Relaxed structures from a DFT study of Na on Al's site in GaAlAs2 (P-4m2)

They can include metastable forms and reference structures, such as a clean host or a free molecule. Learned potentials proposed many of the starting structures, and made any amorphous part.

A periodic cell (Al11As24Ga12Na, charge -2), relaxed in r2SCAN:
48
Lattice="-4.0142 -8.0284 -5.6691 4.0142 -8.0284 5.6691 -8.0284 4.0142 5.6691" pbc="T T T"
Al -6.024 -6.039 -2.914
Al -1.983 -10.007 -2.769
As -2.045 -12.057 -1.474
As -5.97 -4.055 -1.466
As -6.002 -8.002 -1.407
As -2.004 -8.137 -1.3
As -1.981 -3.916 -1.315
Ga -0.067 -12.084 -0.023
Ga -3.99 -8.073 0.043
Ga -0.02 -8.088 0.037
Ga -8.029 -8.002 -0.007
Ga -7.958 -3.99 -0.031
Ga -3.978 -3.953 0.018
Ga -0.013 -3.922 0.044
As -0.104 -14.069 1.321
As -7.899 -2.003 1.321
As 0.017 -10.098 1.442
As -8.024 -5.999 1.428
As -4.009 -6.008 1.416
As 0.018 -6.004 1.378
As -4.055 -10.073 1.475
As -3.979 -1.967 1.476
As 0.055 -1.937 1.471
Al -1.999 -10.054 2.831
Al -6.011 -6.023 2.838
Al -1.976 -5.993 2.792
Al 1.987 -6.023 2.813
Na -10.027 -2.022 2.837
Al -6.016 -1.982 2.808
Al -6.055 -10.062 2.878
Al 1.987 -10.073 2.886
Al -1.958 -1.973 2.852
As -1.982 -7.999 4.182
As 1.97 -8.027 4.183
As -6.045 -4.003 4.238
As -2.014 -4.003 4.239
As -6.034 -12.068 4.274
As -6.035 -8.029 4.254
As -6.045 0.011 4.259
Ga -3.966 -8.054 5.634
Ga 3.945 -8.012 5.64
Ga -0.003 -8.028 5.659
Ga -4.036 -4.025 5.663
Ga -0.006 -4.023 5.672
As -4.057 -6.041 7.081
As -0.062 -6.03 7.097
As -4.019 -2.002 7.08
Al -2.061 -6.02 8.506

A periodic cell (Al11As24Ga12Na), relaxed in r2SCAN:
48
Lattice="-4.0142 -8.0284 -5.6691 4.0142 -8.0284 5.6691 -8.0284 4.0142 5.6691" pbc="T T T"
Al -6.025 -6.031 -2.926
Na -2.024 -5.854 -2.537
As -6.025 -4.039 -1.461
As -2.022 -12.062 -1.446
As -6.023 -8.009 -1.434
As -2.009 -8.221 -1.269
As -2.008 -3.6 -1.114
Ga -0.033 -12.111 -0.022
Ga -4.037 -8.064 0.02
Ga 0.009 -8.083 0.019
Ga -8.005 -3.979 -0.019
Ga -4.089 -3.969 0.047
As -0.031 -14.068 1.4
As -4.045 -10.079 1.444
As -0.007 -10.102 1.423
As -8.014 -6.019 1.396
As -4.022 -6.022 1.421
As -0.002 -6.027 1.4
As -8.021 -2.02 1.394
As -4.025 -1.945 1.475
As 0.035 -1.932 1.462
Al -6.054 -10.054 2.835
Al -2.011 -10.047 2.818
Al -9.997 -6.011 2.817
Al -6.031 -6.04 2.834
Al -2.002 -6.014 2.807
Al -6.073 -2.006 2.796
Al -1.988 -1.987 2.835
As -6.03 -12.061 4.239
As -6.035 -8.05 4.239
As -2.01 -8.025 4.199
As 1.998 -8.022 4.232
As -6.04 -4.02 4.228
As -2.016 -4.01 4.217
As -6.039 0.009 4.235
Ga -8.038 -12.001 5.647
Ga -3.997 -8.098 5.64
Ga -0.02 -8.029 5.638
Ga -4.028 -4.026 5.634
Ga -0.015 -4.02 5.642
Ga -4.019 0.006 5.638
Ga -7.968 0.057 5.731
As -4.019 -6.045 7.043
As -0.046 -6.025 7.071
As -4.023 -2.015 7.057
Al -6.019 -6.009 8.433
Al -2.042 -6.02 8.483
Al -6.025 -2.006 8.459

A periodic cell (Al11As24Ga12Na, atomic moments summing to 1.1 μB), relaxed in r2SCAN:
48
Lattice="-4.0142 -8.0284 -5.6691 4.0142 -8.0284 5.6691 -8.0284 4.0142 5.6691" pbc="T T T"
Al -6.037 -6.031 -2.927
Na -1.986 -5.99 -2.562
As -6.023 -8.012 -1.456
As -6.028 -4.037 -1.474
As -2.012 -12.051 -1.437
As -2.013 -8.315 -1.225
As -2.008 -3.688 -1.199
Ga -0.015 -16.025 -0.008
Ga -0.018 -12.088 -0.008
Ga -4.069 -8.06 0.032
Ga -8.009 -3.99 -0.021
Ga -4.08 -3.997 0.02
As -0.038 -14.058 1.399
As -0.004 -10.09 1.434
As -7.998 -6.022 1.383
As -4.015 -6.024 1.416
As 0.013 -6.014 1.397
As -7.968 -2.012 1.369
As -3.985 -1.976 1.434
As 0.039 -1.954 1.438
As -4.051 -10.076 1.451
Al -2.017 -10.031 2.828
Al -9.992 -6.046 2.794
Al -6.022 -6.036 2.835
Al -1.99 -6.008 2.805
Al -6.028 -2.003 2.786
Al -1.972 -2.001 2.826
Al -6.056 -10.051 2.855
As -6.028 -8.038 4.247
As -2 -8.01 4.206
As 2.002 -7.996 4.232
As -6.022 -4.01 4.218
As -2.007 -4.009 4.222
As -6.022 -0.002 4.222
As -6.032 -12.056 4.255
Ga -3.995 -8.062 5.647
Ga -0.008 -8.024 5.646
Ga -4.018 -4.02 5.643
Ga -4.01 -0.002 5.635
Ga -7.988 -4.048 5.696
Ga -0.007 -4.019 5.652
Ga -7.973 0.042 5.701
As -4.024 -6.034 7.054
As -0.059 -6.024 7.077
As -4.014 -2.01 7.062
Al -6.02 -5.971 8.463
Al -2.05 -6.014 8.498
Al -6.013 -1.995 8.474

A periodic cell (Al11As24Ga12Na, charge +2), relaxed in r2SCAN:
48
Lattice="-4.0142 -8.0284 -5.6691 4.0142 -8.0284 5.6691 -8.0284 4.0142 5.6691" pbc="T T T"
Al -6.022 -6.07 -2.931
As -6.015 -4.036 -1.472
As -2.042 -12.064 -1.407
As -6.045 -8.027 -1.439
As -2.033 -8.191 -1.282
As -2.029 -3.837 -1.241
Ga -8.075 -4.133 -0.078
Ga -0.036 -16.032 0.018
Ga -0.062 -12.098 0.011
Ga -0.02 -8.053 0.027
Ga -4.073 -8.044 0.006
Ga -4.073 -4.04 0.014
Ga 0.013 -4.005 0.03
As -7.524 -2.057 1.04
As -4.063 -10.066 1.428
As -0.031 -10.091 1.435
As -8.031 -6.068 1.419
As -4.048 -6.041 1.434
As -0.008 -6.031 1.423
As -3.96 -1.999 1.408
As 0.016 -1.975 1.442
As 0.028 -14.052 1.456
Al -6.06 -10.053 2.832
Al -2.053 -10.034 2.811
Al 1.975 -10.041 2.815
Al -10.025 -6.031 2.821
Al -6.042 -6.047 2.844
Al -2.019 -5.99 2.8
Na -9.636 -1.964 2.759
Al -5.94 -2.046 2.879
Al -1.976 -2.018 2.85
As -6.075 -12.069 4.233
As -6.077 -8.06 4.25
As -1.998 -8.014 4.193
As -2.039 -4.023 4.244
As -6.041 -0.014 4.248
As 1.992 -8.022 4.262
As -6.05 -4.055 4.268
Ga -4.038 -7.988 5.584
Ga -0.022 -8.029 5.644
Ga -4.034 -4.034 5.67
Ga -0.042 -4.022 5.654
Ga -4.021 -0.038 5.654
As -4.044 -6.052 7.089
As -0.046 -6.028 7.083
As -4.037 -2.033 7.081
Al -2.043 -6.05 8.489
Al -6.035 -2.008 8.478

A periodic cell (Al11As24Ga12Na, charge -1, atomic moments summing to 0.5 μB), relaxed in r2SCAN:
48
Lattice="-4.0142 -8.0284 -5.6691 4.0142 -8.0284 5.6691 -8.0284 4.0142 5.6691" pbc="T T T"
Al -6.025 -6.044 -2.916
Al -1.98 -9.999 -2.797
Na -2.005 -5.806 -2.648
As -2.031 -12.05 -1.459
As -6.02 -4.049 -1.463
As -6.019 -8.015 -1.423
As -2.011 -8.109 -1.326
As -2.001 -3.634 -1.124
Ga -0.047 -12.109 -0.019
Ga -4.006 -8.082 0.016
Ga -0.023 -8.091 0.015
Ga -8.004 -3.996 -0.016
Ga -4.083 -3.988 0.057
As -0.06 -14.069 1.37
As -4.048 -10.077 1.449
As -0.002 -10.098 1.421
As -8.031 -6.018 1.413
As -4.022 -6.038 1.421
As 0.004 -6.034 1.399
As -7.976 -2.014 1.351
As -4.012 -1.965 1.467
As 0.039 -1.945 1.471
Al -6.052 -10.061 2.846
Al -2.008 -10.057 2.82
Al -6.032 -6.039 2.835
Al -1.997 -6.01 2.805
Al -6.059 -2.005 2.795
Al -1.985 -1.991 2.846
As -6.04 -12.067 4.247
As -6.037 -8.046 4.238
As -1.997 -8.023 4.186
As 1.993 -8.017 4.218
As -6.049 -4.018 4.23
As -2.019 -4.015 4.229
As -6.038 0.002 4.235
Ga -3.983 -8.085 5.631
Ga -0.015 -8.033 5.645
Ga -4.039 -4.024 5.644
Ga 3.984 -8.003 5.659
Ga -0.01 -4.025 5.655
Ga -4.019 0.008 5.652
Ga -7.966 0.05 5.747
As -4.028 -6.047 7.049
As -0.048 -6.034 7.076
As -4.026 -2.013 7.068
Al -6.028 -5.998 8.459
Al -2.046 -6.022 8.49
Al -6.032 -1.999 8.479

A periodic cell (Al11As24Ga12Na, charge +1, atomic moments summing to 0.5 μB), relaxed in r2SCAN:
48
Lattice="-4.0142 -8.0284 -5.6691 4.0142 -8.0284 5.6691 -8.0284 4.0142 5.6691" pbc="T T T"
Al -5.988 -6.072 -2.928
Al -2.006 -10.03 -2.829
As -6.009 -4.069 -1.481
As -2.044 -12.068 -1.42
As -6.043 -8.026 -1.419
As -2.036 -8.16 -1.279
As -2.03 -3.835 -1.231
Ga -8.041 -4.129 -0.105
Ga -0.06 -12.122 0.003
Ga -4.058 -8.058 0.025
Ga -0.027 -8.075 0.038
Ga -4.071 -4.02 0.027
Ga 0.004 -3.981 0.042
As -7.587 -2.038 1.065
As 0.048 -14.08 1.439
As -4.056 -10.082 1.44
As -0.02 -10.107 1.432
As -8.045 -6.046 1.425
As -4.048 -6.036 1.439
As -0.004 -6.025 1.416
As -3.988 -1.985 1.441
As 0.01 -1.961 1.454
Al -6.055 -10.062 2.832
Al -2.031 -10.06 2.812
Al 1.985 -10.062 2.807
Al -6.048 -6.041 2.841
Al -2.011 -5.997 2.795
Na -9.651 -1.96 2.796
Al -5.96 -2.025 2.881
Al -1.984 -2.009 2.855
As -6.068 -12.079 4.227
As -6.077 -8.057 4.238
As -1.993 -8.018 4.174
As 1.986 -8.041 4.241
As -2.038 -4.024 4.243
As -6.064 -4.043 4.262
As -6.053 0.003 4.255
Ga -4.021 -7.977 5.556
Ga -0.023 -8.035 5.641
Ga 3.975 -8 5.661
Ga -4.045 -4.031 5.661
Ga -0.035 -4.034 5.656
Ga -4.033 -0.02 5.659
As -4.037 -6.051 7.076
As -0.023 -6.042 7.082
As -4.038 -2.027 7.08
Al -2.029 -6.048 8.476
Al -6.039 -2.016 8.476

A periodic cell (Al11As24Ga12Na, charge +1, atomic moments summing to 1.6 μB), relaxed in r2SCAN:
48
Lattice="-4.0142 -8.0284 -5.6691 4.0142 -8.0284 5.6691 -8.0284 4.0142 5.6691" pbc="T T T"
Al -2.003 -10.007 -2.824
Al -6.073 -6.043 -2.822
As -2.046 -12.034 -1.428
As -6.028 -8.022 -1.388
As -5.993 -4.026 -1.434
As -2.029 -8.139 -1.287
As -2.011 -3.893 -1.288
Ga -8.038 -8.024 0.018
Ga -0.013 -8.038 0.044
Ga -8.024 -4.073 -0.047
Ga -4.024 -3.994 0.043
Ga 0.009 -3.974 0.041
Ga -4.038 -8.043 0.053
As -0.268 -14.055 1.227
As -7.69 -2.002 1.18
As -8.033 -6.021 1.442
As -4.024 -6.013 1.444
As 0.003 -6.003 1.427
As -4.05 -10.06 1.464
As -0.015 -10.059 1.462
As -3.998 -1.978 1.463
As 0.006 -1.963 1.468
Na -9.978 -1.996 2.664
Al 1.993 -10.055 2.84
Al -2.035 -10.039 2.845
Al -6.025 -6.005 2.847
Al -1.997 -5.982 2.821
Al 1.999 -6.015 2.83
Al -6.055 -10.043 2.852
Al -5.985 -1.997 2.903
Al -1.994 -1.989 2.87
As -6.035 -12.059 4.239
As -6.038 -8.023 4.238
As -1.985 -8 4.204
As 1.975 -8.029 4.238
As -6.049 -4.019 4.278
As -2.025 -4.002 4.259
As -6.034 0.026 4.277
Ga -8.053 -7.974 5.626
Ga -4.002 -7.969 5.604
Ga -0.015 -8.034 5.674
Ga -4.029 -4.008 5.678
Ga -0.021 -4.008 5.678
As -4.04 -6.021 7.09
As -0.046 -6.026 7.083
As -4.032 -2.005 7.098
Al -2.038 -6.032 8.497
Ga -4.03 -4.068 11.288

A periodic cell (Al11As24Ga12Na, charge +1, atomic moments summing to 0.5 μB), relaxed in r2SCAN:
48
Lattice="-4.0142 -8.0284 -5.6691 4.0142 -8.0284 5.6691 -8.0284 4.0142 5.6691" pbc="T T T"
Al -6.08 -6.039 -2.824
Na -2.27 -5.931 -2.75
As -2.008 -12.041 -1.447
As -6.007 -8.031 -1.406
As -5.989 -4.028 -1.438
As -1.995 -8.189 -1.271
As -1.987 -3.722 -1.191
Ga -4.012 -8.064 0.034
Ga -7.982 -3.972 -0.008
Ga -4.037 -3.972 0.049
As -0.342 -14.07 1.113
As -4.023 -10.083 1.448
As 0.025 -10.066 1.438
As -8.006 -6.013 1.389
As -4.007 -6.019 1.417
As 0.023 -6.018 1.409
As -8.058 -2.006 1.393
As -4.029 -1.952 1.473
As 0.03 -1.969 1.468
Al -6.041 -10.053 2.821
Al -1.995 -10.051 2.821
Al -9.986 -5.984 2.807
Al -6.017 -6.019 2.816
Al -1.985 -6.012 2.799
Al -6.091 -2.008 2.798
Al -1.999 -1.994 2.839
As -5.974 -12.066 4.217
As -5.978 -8.036 4.207
As -1.981 -8.021 4.189
As 2.014 -8.031 4.231
As -6.031 -4.014 4.224
As -1.999 -4.016 4.217
As -6.026 0.001 4.232
Ga -3.962 -8.094 5.633
Ga -7.989 -7.957 5.572
Ga -0.003 -8.046 5.638
Ga -4.015 -4.024 5.626
Ga -0.002 -4.014 5.642
Ga -4.019 0.002 5.647
Ga -7.979 3.918 5.576
Ga -7.996 -4.038 5.686
Ga -7.966 0.035 5.712
As -3.991 -6.043 7.027
As -0.03 -6.032 7.054
As -4.009 -2.018 7.055
Al -5.974 -6.036 8.439
Al -2.023 -6.036 8.478
Al -5.998 -2.005 8.46

A periodic cell (Al11As24Ga12Na, atomic moments summing to 1.1 μB), relaxed in r2SCAN:
48
Lattice="-4.0142 -8.0284 -5.6691 4.0142 -8.0284 5.6691 -8.0284 4.0142 5.6691" pbc="T T T"
Al -6.005 -6.044 -2.908
Al -2.03 -10.018 -2.807
As -6.012 -4.04 -1.47
As -2.056 -12.043 -1.42
As -6.053 -8.003 -1.409
As -2.047 -8.163 -1.258
As -2.023 -3.906 -1.296
Ga -8.049 -4.093 -0.088
Ga -0.077 -12.091 0.022
Ga -4.071 -8.039 0.048
Ga -4.043 -3.998 0.017
Ga -0.028 -3.954 0.046
Ga -0.041 -8.052 0.063
As -7.601 -2.002 1.082
As 0.005 -14.054 1.422
As -0.024 -10.079 1.447
As -8.061 -6.016 1.438
As -4.055 -6.008 1.44
As -0.012 -5.996 1.42
As -3.986 -1.979 1.437
As -4.07 -10.058 1.454
As -0.004 -1.948 1.456
Al -2.041 -10.035 2.828
Al -6.054 -6.011 2.849
Al -2.018 -5.974 2.807
Al 1.971 -6.01 2.833
Na -9.7 -2.045 2.764
Al 1.97 -10.054 2.854
Al -6.068 -10.04 2.851
Al -5.96 -1.992 2.883
Al -1.993 -1.983 2.868
As -6.087 -12.052 4.244
As -6.089 -8.025 4.245
As -2.003 -7.99 4.187
As 1.97 -8.023 4.232
As -6.077 -4.012 4.268
As -2.048 -4 4.254
As -6.066 0.026 4.262
Ga -4.033 -7.947 5.575
Ga -0.028 -8.014 5.659
Ga 3.942 -7.978 5.683
Ga -4.058 -4.004 5.675
Ga -0.042 -4.015 5.673
Ga -4.047 0.008 5.672
As -4.056 -6.021 7.093
As -0.038 -6.02 7.093
As -4.052 -2 7.094
Al -2.042 -6.019 8.493

A periodic cell (Al11As24Ga12Na, atomic moments summing to 1.1 μB), relaxed in r2SCAN:
48
Lattice="-4.0142 -8.0284 -5.6691 4.0142 -8.0284 5.6691 -8.0284 4.0142 5.6691" pbc="T T T"
Al -5.994 -6.031 -2.893
Al -2.018 -10.078 -2.823
As -2.031 -12.069 -1.399
As -6.044 -8.002 -1.415
As -6.004 -4.035 -1.435
As -1.992 -3.951 -1.325
As -2.041 -8.344 -1.135
Ga -8.047 -4.067 -0.059
Ga -0.064 -16.005 0.035
Ga -4.003 -3.99 0.011
Ga -0.042 -12.101 0.051
Ga 0.019 -8.06 0.104
Ga -4.112 -8.049 0.09
Ga -0.028 -3.945 0.052
As -7.695 -1.988 1.168
As 0.025 -14.063 1.443
As -8.044 -6.018 1.435
As -4.038 -6.004 1.44
As 0 -5.994 1.427
As -3.988 -1.989 1.445
As -4.065 -10.076 1.49
As 0.006 -10.097 1.483
As 0.006 -1.954 1.463
Al -2.009 -5.992 2.822
Al 1.989 -6.032 2.846
Al 2.005 -10.071 2.89
Al -6.069 -10.044 2.878
Al -2.023 -10.039 2.858
Al -6.042 -6.009 2.854
Na -9.735 -2.211 2.898
Al -5.968 -1.981 2.887
Al -1.987 -1.989 2.871
As -1.993 -7.996 4.213
As 1.986 -8.034 4.243
As -6.081 -12.056 4.266
As -6.073 -8.018 4.255
As -6.057 -4.006 4.271
As -2.027 -4.006 4.258
As -6.057 0.027 4.276
Ga -4.023 -7.954 5.602
Ga -0.008 -8.021 5.674
Ga -4.036 -4.006 5.683
Ga -0.026 -4.025 5.69
Ga -4.035 0.007 5.67
As -4.043 -6.015 7.099
As -0.033 -6.028 7.107
As -4.039 -1.999 7.097
Al -2.034 -6.017 8.507

A periodic cell (Al11As24Ga12Na, charge -1, atomic moments summing to 0.6 μB), relaxed in r2SCAN:
48
Lattice="-4.0142 -8.0284 -5.6691 4.0142 -8.0284 5.6691 -8.0284 4.0142 5.6691" pbc="T T T"
Al -6.021 -6.04 -2.93
Na -1.994 -5.998 -2.719
As -2.036 -12.044 -1.465
As -5.987 -4.055 -1.475
As -6.011 -8.002 -1.422
As -2.012 -8.197 -1.245
As -1.995 -3.805 -1.224
Ga -0.055 -12.101 -0.027
Ga 0.012 -8.076 0.04
Ga -8.03 -8.01 -0.018
Ga -7.968 -3.98 -0.036
Ga -4.038 -3.969 0.041
Ga 0.036 -3.945 0.05
Ga -4.033 -8.065 0.054
As -7.946 -2.008 1.349
As -0.061 -14.074 1.355
As 0.004 -10.106 1.425
As -8.011 -6 1.407
As -4.021 -6.014 1.433
As 0.017 -6.01 1.394
As -4.053 -10.079 1.472
As -3.983 -1.959 1.473
As 0.043 -1.935 1.455
Al -2.001 -10.048 2.827
Al -10.003 -5.991 2.837
Al -6.026 -6.03 2.849
Al -1.983 -5.997 2.802
Al -6.029 -1.988 2.791
Al -1.962 -1.982 2.848
Al -6.056 -10.058 2.869
As -1.985 -8.007 4.185
As 1.987 -8.039 4.193
As -6.041 -4 4.231
As -2.013 -4.005 4.235
As -6.035 0.01 4.24
As -6.028 -12.068 4.262
As -6.034 -8.038 4.255
Ga -3.969 -8.073 5.63
Ga -0.001 -8.032 5.645
Ga 3.969 -8.003 5.632
Ga -4.033 -4.019 5.653
Ga -0.007 -4.019 5.662
As -4.035 -6.045 7.056
As -0.054 -6.032 7.082
As -4.018 -2.002 7.074
Al -6.029 -6.049 8.481
Al -2.052 -6.017 8.494
Al -6.029 -2.007 8.479

A periodic cell (Al23As48Ga24Na, charge -1, atomic moments summing to 0.5 μB), relaxed in r2SCAN:
96
Lattice="8.0284 0 -11.3381 4.0142 12.0426 -5.6691 8.0284 4.0142 11.3381" pbc="T T T"
Al 10.071 10.038 -14.167
As 10.048 8.024 -12.759
As 10.058 12.042 -12.751
As 14.056 11.958 -12.686
Ga 8.021 0.03 -11.325
Ga 8.041 8.024 -11.337
Ga 12.051 8.019 -11.324
Ga 8.052 12.04 -11.341
Ga 12.084 11.977 -11.33
As 7.936 2.026 -9.968
As 8.032 6.014 -9.923
As 12.049 5.995 -9.931
As 8.032 10.035 -9.911
As 12.034 10.001 -9.873
As 16.064 14.013 -9.918
Al 6.041 6.018 -8.491
Al 10.044 6.101 -8.536
Al 6.027 10.047 -8.492
Al 14.058 10.02 -8.489
Al 10.038 10.055 -8.497
Al 14.062 14.049 -8.505
Na 10.025 2.214 -8.329
As 6.022 4 -7.091
As 6.029 8.032 -7.084
As 14.058 8.016 -7.072
As 10.034 8.072 -7.067
As 6.036 12.042 -7.069
As 10.051 12.049 -7.103
As 14.065 12.041 -7.09
As 10.036 4.413 -6.797
Ga 4.031 4.003 -5.651
Ga 12.05 8.04 -5.66
Ga 8.028 8.051 -5.652
Ga 16.073 12.047 -5.669
Ga 8.067 12.091 -5.653
Ga 12.048 12.056 -5.681
Ga 7.968 4.036 -5.592
Ga 12.114 4.013 -5.604
Ga 4.028 8.044 -5.649
As 8.046 1.981 -4.252
As 12.035 10.057 -4.25
As 4.027 1.999 -4.235
As 4.02 6.025 -4.24
As 8.007 6.07 -4.198
As 12.069 6.051 -4.205
As 16.065 10.046 -4.239
As 4.046 10.05 -4.235
As 8.027 10.058 -4.24
As 12.101 14.054 -4.247
As 16.092 14.052 -4.24
Al 10.057 14.032 -2.894
Al 2.02 1.999 -2.818
Al 6.045 2 -2.843
Al 2.015 6.003 -2.821
Al 6.011 6.023 -2.807
Al 10.038 6.025 -2.816
Al 14.078 6.027 -2.803
Al 6.036 10.037 -2.786
Al 10.028 10.044 -2.83
Al 14.042 10.053 -2.85
Al 14.087 14.052 -2.836
As 6.055 4.011 -1.451
As 2.021 4.006 -1.406
As 10.046 4.012 -1.417
As 14.052 3.995 -1.431
As 6.019 8.01 -1.405
As 10.033 8.037 -1.408
As 14.03 8.061 -1.442
As 10.03 12.048 -1.416
As 14.059 12.048 -1.419
Ga 4.071 3.953 -0.01
Ga 8.034 4.01 -0.001
Ga 12.054 4.016 0.003
Ga 8.021 8.027 0.016
Ga 12.043 8.029 0.009
Ga 16.032 7.996 -0.013
Ga 8.002 11.971 0.005
Ga 12.037 12.04 -0.009
As 4.09 2.016 1.394
As 8.006 6.017 1.432
As 11.996 6.024 1.431
As 12.059 10.041 1.437
As 12.048 14.042 1.431
As 8.062 10.007 1.478
Al 6.003 6.011 2.845
Al 10.008 6.011 2.84
Al 14.036 6.004 2.791
Al 10.032 14.034 2.831
Al 10.063 10.009 2.866
As 6.033 3.992 4.241
As 10.045 4.01 4.26
As 10.051 8.008 4.274
As 10.057 12.035 4.255
Ga 8.032 4.004 5.673
Ga 8.038 8.027 5.686
As 8.041 6.017 7.1

A periodic cell (Al23As48Ga24Na, charge -2), relaxed in r2SCAN:
96
Lattice="8.0284 0 -11.3381 4.0142 12.0426 -5.6691 8.0284 4.0142 11.3381" pbc="T T T"
Al 10.069 10.042 -14.161
As 10.06 12.054 -12.759
As 10.044 8.028 -12.748
As 14.056 11.9 -12.669
Ga 8.037 8.014 -11.318
Ga 12.05 8.007 -11.31
Ga 8.052 12.046 -11.345
Ga 12.084 11.993 -11.323
As 7.887 2.008 -10.005
As 8.044 6.007 -9.904
As 12.025 5.996 -9.907
As 8.026 10.039 -9.916
As 12.03 10.003 -9.883
As 16.045 14.041 -9.943
Na 10.03 1.989 -8.504
Al 6.037 6.02 -8.495
Al 6.023 10.048 -8.49
Al 10.037 10.038 -8.499
Al 14.054 10.024 -8.495
Al 10.036 6.043 -8.443
As 6.045 4.009 -7.09
As 6.031 8.033 -7.081
As 14.047 8.025 -7.071
As 10.028 8.074 -7.074
As 6.026 12.046 -7.073
As 10.064 12.041 -7.128
As 14.064 12.045 -7.096
As 10.04 4.138 -7.01
Ga 4.046 4.003 -5.666
Ga 8.072 4.065 -5.656
Ga 12.007 4.063 -5.652
Ga 4.025 8.046 -5.652
Ga 12.032 8.04 -5.653
Ga 16.067 12.047 -5.666
Ga 8.08 12.088 -5.677
Ga 12.048 12.067 -5.683
Ga 8.036 8.057 -5.642
As 8.037 2.008 -4.271
As 12.031 10.067 -4.256
As 4.027 2.003 -4.236
As 4.013 6.02 -4.249
As 8.016 6.059 -4.218
As 12.068 6.053 -4.205
As 16.06 10.037 -4.242
As 4.036 10.055 -4.243
As 8.019 10.07 -4.239
As 12.106 14.055 -4.233
As 16.099 14.06 -4.249
Al 10.035 2.009 -2.854
Al 14.032 10.067 -2.852
Al 2.02 2.009 -2.813
Al 6.052 2.011 -2.846
Al 2.013 6.014 -2.82
Al 6.024 6.022 -2.833
Al 10.037 6.044 -2.828
Al 14.059 6.045 -2.803
Al 6.027 10.012 -2.779
Al 10.024 10.056 -2.832
Al 14.1 14.055 -2.833
As 6.048 4.025 -1.456
As 14.03 3.987 -1.463
As 2.01 4.017 -1.405
As 10.038 4.02 -1.433
As 6.013 7.985 -1.405
As 10.025 8.048 -1.411
As 14.034 8.081 -1.442
As 10.025 12.056 -1.415
As 14.058 12.053 -1.411
Ga 4.064 3.979 -0.009
Ga 8.032 4.006 -0.007
Ga 12.045 4.026 -0.012
Ga 16.014 4.047 -0.014
Ga 8.017 8.025 0.017
Ga 12.038 8.03 0.002
Ga 16.02 8.004 -0.002
Ga 7.997 11.989 0.015
Ga 12.032 12.046 -0.004
As 4.152 2.013 1.347
As 7.998 6.008 1.428
As 11.984 6.023 1.43
As 12.054 10.036 1.429
As 12.046 14.053 1.424
As 8.063 10.008 1.473
Al 6.048 2.012 2.793
Al 5.995 6.013 2.846
Al 9.996 6.018 2.84
Al 14.026 6.024 2.789
Al 10.009 14.034 2.802
Al 10.061 10.018 2.866
As 6.007 4.008 4.256
As 10.041 4.014 4.257
As 10.05 8.015 4.272
As 10.046 12.045 4.253
Ga 8.015 4.018 5.666
Ga 8.031 8.021 5.683
As 8.036 6.018 7.111

A periodic cell (Al11As24Ga12Na, charge +1, net moment 1 μB), relaxed in HSE06:
48
Lattice="-4.0142 -8.0284 -5.6691 4.0142 -8.0284 5.6691 -8.0284 4.0142 5.6691" pbc="T T T"
Al -5.984 -6.067 -2.931
As -6.054 -8.03 -1.451
As -6.005 -4.07 -1.51
As -2.034 -12.064 -1.424
As -2.049 -8.312 -1.217
As -2.039 -3.733 -1.197
Ga -8.029 -4.119 -0.124
Ga -0.026 -16.023 -0.008
Ga -0.044 -12.121 0.008
Ga -4.12 -8.051 0.045
Ga 0.021 -8.059 0.048
Ga -4.111 -4.021 0.045
As -7.63 -2.036 1.089
As 0.062 -14.085 1.435
As -4.053 -10.08 1.434
As -0.03 -10.103 1.416
As -8.029 -6.037 1.398
As -4.042 -6.035 1.435
As -0.006 -6.027 1.416
As -4.001 -1.99 1.431
As -0.008 -1.97 1.424
Al -6.054 -10.06 2.834
Al -2.033 -10.051 2.819
Al -10.039 -6.067 2.777
Al -6.048 -6.04 2.839
Al -2.012 -6.006 2.811
Al -1.995 -2.021 2.85
Na -9.689 -1.992 2.906
Al -5.966 -2.016 2.885
As -6.065 -12.076 4.217
As -6.076 -8.052 4.229
As -1.996 -8.025 4.186
As 1.988 -8.031 4.238
As -6.043 -4.039 4.248
As -2.03 -4.026 4.237
As -6.041 0.005 4.242
Ga -4.03 -7.969 5.561
Ga -0.021 -8.029 5.652
Ga -4.03 -4.029 5.667
Ga -0.03 -4.034 5.66
Ga -7.988 0.016 5.718
Ga -4.028 -0.021 5.657
As -4.029 -6.047 7.07
As -0.019 -6.039 7.073
As -4.032 -2.023 7.073
Al -6.045 -5.992 8.444
Al -2.022 -6.041 8.476
Al -6.028 -2.015 8.481

A periodic cell (Al11As24Ga12Na, charge -1, net moment 1 μB), relaxed in HSE06:
48
Lattice="-4.0142 -8.0284 -5.6691 4.0142 -8.0284 5.6691 -8.0284 4.0142 5.6691" pbc="T T T"
Al -6.029 -6.053 -2.925
Al -1.98 -9.996 -2.795
Na -2.005 -5.793 -2.658
As -2.042 -12.049 -1.468
As -6.019 -4.062 -1.477
As -6.016 -8.014 -1.422
As -2.016 -8.094 -1.338
As -2.004 -3.613 -1.104
Ga -0.057 -12.114 -0.028
Ga -4.002 -8.09 0.019
Ga -0.03 -8.098 0.009
Ga -7.996 -3.986 -0.016
Ga -4.101 -3.994 0.065
As -0.061 -14.065 1.371
As -0.009 -10.107 1.416
As -8.031 -6.008 1.409
As -4.026 -6.045 1.421
As 0.011 -6.042 1.396
As -7.97 -2.01 1.358
As -4.051 -10.081 1.459
As -3.994 -1.966 1.465
As 0.041 -1.937 1.465
Al -2.009 -10.057 2.826
Al -6.036 -6.038 2.837
Al -1.994 -6.001 2.8
Al -6.048 -2.009 2.788
Al -1.977 -1.992 2.849
Al -6.052 -10.06 2.858
As -6.036 -8.042 4.245
As -1.991 -8.011 4.178
As 1.988 -8.033 4.217
As -6.053 -4.016 4.228
As -2.018 -4.013 4.235
As -6.031 -0.005 4.232
As -6.035 -12.067 4.255
Ga -3.976 -8.091 5.625
Ga -0.018 -8.03 5.649
Ga -4.043 -4.023 5.645
Ga 3.983 -7.996 5.656
Ga -0.009 -4.028 5.663
Ga -4.016 0.009 5.658
Ga -7.952 0.046 5.755
As -4.028 -6.054 7.04
As -0.063 -6.036 7.085
As -4.022 -2.014 7.072
Al -6.03 -5.998 8.444
Al -2.058 -6.022 8.497
Al -6.028 -2.007 8.484
